Crystal record: Ti2GeAsTe2 (P-4m2)

This crystal was derived from Ti2SiAsTe2 (P-4m2; itself a constructed crystal) by replacing Si by Ge.

The geometry is from r2SCAN+D3(BJ) (our DFT code, 500 eV cutoff) under symmetry constraints. Values from the hybrid HSE06+D3(BJ) (our DFT code) and rVV10 (our DFT code) follow a separate relaxation.

Computing times, on virtual CPUs of a shared AMD EPYC server
Method | k-points | One run
r2SCAN+D3(BJ) (our DFT code) | 11×11×4 | 59 s on 1 CPU
rVV10 (our DFT code) | 11×11×4 | 44 s on 1 CPU
r2SCAN (our DFT code) | 11×11×4 | 42 s on 1 CPU
SCAN+rVV10 (VASP) | 11×11×4 | not given
HSE06+D3(BJ) (our DFT code) | 9×9×3 | 56 s on 4 CPUs
PBEsol+DMFT (w2dynamics) | 12×12×4 | not given
One run is the wall time to compute the 6-atom cell from scratch, at fixed geometry with those k-points, plus any analysis of its bands, orbitals and charges, which differs between methods. DMFT's k-points and times are for primitive cells, which can have fewer atoms, and one run covers its bands and all the iterations of its loop.

HSE06+D3(BJ) (our DFT code): In tests on layered crystals, this functional made a layer's own lattice about 1% too small, and put the layers about 3% too close. HSE06+D3(BJ) tends to make a metal's bands too wide and its moments too large, so a GGA is often nearer to measurement. The density of states is a broadened average over interpolated bands, and can be 20% or more from the value at the Fermi level itself.

data_Ti2GeAsTe2
_symmetry_space_group_name_H-M 'P-4m2'
_symmetry_Int_Tables_number 115
_cell_length_a 3.644
_cell_length_b 3.644
_cell_length_c 9.592
_cell_angle_alpha 90
_cell_angle_beta 90
_cell_angle_gamma 90
loop_
_atom_site_label
_atom_site_fract_x
_atom_site_fract_y
_atom_site_fract_z
Ge1 0 0 0
Ti1 0 0.5 0.2049
As1 0.5 0.5 0
Te1 0.5 0 0.3391

Property | Method and value
Formation energy (eV/atom) | r2SCAN+D3(BJ) gives −0.699, HSE06+D3(BJ) gives −0.751, rVV10 gives −0.509
Volume per atom (Å³) | r2SCAN+D3(BJ) gives 21.22, HSE06+D3(BJ) gives 19.28, rVV10 gives 22.43
Bulk modulus (GPa) | HSE06+D3(BJ) gives 64, rVV10 gives 48
Density of states at E_F (states/eV per atom) | r2SCAN+D3(BJ) gives 0.34, HSE06+D3(BJ) gives 0.29, rVV10 gives 0.40
Shear modulus (GPa) | HSE06+D3(BJ) gives 46, rVV10 gives 30
Highest phonon at Γ (cm⁻¹) | r2SCAN+D3(BJ) gives 305, HSE06+D3(BJ) gives 318, rVV10 gives 279

It has no band gap in r2SCAN+D3(BJ), and the states at the Fermi level are mainly Ti d. It has none in HSE06+D3(BJ) either. Dynamical mean-field theory (PBEsol+DMFT in w2dynamics; U = 3.7 eV and J = 0.57 eV on Ti d; a static U of 2 eV on As p and 2 eV on Te p) describes the paramagnet at 600 K. Such results depend on U and J, and some true Mott insulators stay metals. The paramagnet is a Fermi liquid. It has a mass enhancement of 1.2 and no large unscreened d moment.

At 0 K, r2SCAN+D3(BJ) finds no imaginary vibration at the zone centre.